Relaxed surfaces of ZrTi2N2 (R-3m)

Miller indices refer to the conventional cell with roughly a = 3.1 Å, c = 21.9 Å. A slab's termination, or an adsorbate's site, needn't be the most stable one. Unless it was free, the lattice is the bulk crystal's, which may come from another functional.

A (01-15) slab (12 N, 12 Ti and 6 Zr atoms), relaxed in r2SCAN:
30
Lattice="3.0988 0 0 1.5494 8.6577 0 0 0 26.9572" pbc="T T F"
N 3.099 4.795 7.613
N 3.099 1.461 7.732
Ti 1.549 6.096 7.701
Zr 1.549 3.145 7.761
Ti 1.549 0.154 8.046
Ti 3.099 4.798 9.834
N 1.549 3.387 9.949
N 1.549 0.08 10.077
Zr 3.099 1.753 10.051
Ti 1.549 7.277 10.266
Ti 1.549 3.408 12.077
Zr 1.549 0.337 12.325
N 3.099 2.003 12.301
N 1.549 7.334 12.373
Ti 3.099 5.922 12.565
Ti 3.099 2.027 14.392
N 1.549 0.615 14.585
Zr 1.549 7.612 14.632
N 3.099 5.947 14.656
Ti 1.549 4.541 14.88
Ti 1.549 0.672 16.691
Zr 3.099 6.196 16.906
N 1.549 7.869 16.88
N 1.549 4.562 17.008
Ti 3.099 3.151 17.123
Ti 1.549 7.795 18.912
Zr 1.549 4.804 19.196
N 3.099 6.489 19.226
Ti 1.549 1.854 19.256
N 3.099 3.154 19.344

A (01-18) slab (12 N, 12 Ti and 6 Zr atoms), relaxed in r2SCAN:
30
Lattice="3.0988 0 0 0 10.3036 0 0 0 25.5687" pbc="T T F"
N 1.549 4.917 7.587
Ti 0 3.603 7.661
Zr 0 6.587 7.988
N 1.549 8.232 8.186
Ti 0 9.505 8.516
Ti 1.549 1.622 9.5
N 0 3.062 9.558
Zr 1.549 4.727 9.926
N 0 6.357 10.179
Ti 1.549 7.754 10.355
Ti 0 10.058 11.357
N 1.549 1.209 11.496
Zr 0 2.849 11.818
N 1.549 4.482 12.177
Ti 0 5.907 12.257
Ti 1.549 8.228 13.312
N 0 9.653 13.392
Zr 1.549 0.982 13.751
N 0 2.623 14.073
Ti 1.549 4.077 14.212
Ti 0 6.381 15.214
N 1.549 7.778 15.39
Zr 0 9.408 15.643
N 1.549 0.77 16.011
Ti 0 2.21 16.068
Ti 1.549 4.63 17.052
N 0 5.903 17.383
Zr 1.549 7.548 17.581
Ti 1.549 0.229 17.907
N 0 9.218 17.981

A (0 1 -1 11) slab (14 N, 14 Ti and 7 Zr atoms), relaxed in r2SCAN:
35
Lattice="3.0988 0 0 1.5494 12.3198 0 0 0 26.5483" pbc="T T F"
Ti 3.099 3.075 7.673
N 1.549 4.375 7.802
Zr 3.099 5.922 8.472
N 1.549 7.505 8.939
Ti 1.549 0.785 9.159
N 3.099 2.125 9.435
Ti 3.099 8.709 9.455
Zr 1.549 3.746 10.068
N 3.099 5.328 10.596
Ti 1.549 10.935 10.806
N 1.549 0.003 11.029
Ti 1.549 6.682 10.992
Zr 3.099 1.587 11.662
N 1.549 3.155 12.26
Ti 3.099 8.797 12.339
Ti 3.099 4.538 12.561
N 1.549 10.206 12.693
Zr 3.099 11.779 13.274
N 3.099 1.031 13.855
Ti 1.549 6.699 13.987
Ti 1.549 2.441 14.21
N 3.099 8.082 14.288
Zr 1.549 9.651 14.886
N 3.099 11.234 15.519
Ti 3.099 4.555 15.556
Ti 3.099 0.303 15.743
N 1.549 5.91 15.952
Zr 3.099 7.492 16.48
Ti 1.549 2.529 17.093
N 1.549 9.112 17.113
Ti 3.099 10.452 17.389
N 3.099 3.733 17.609
Zr 1.549 5.315 18.076
N 3.099 6.863 18.746
Ti 1.549 8.163 18.876
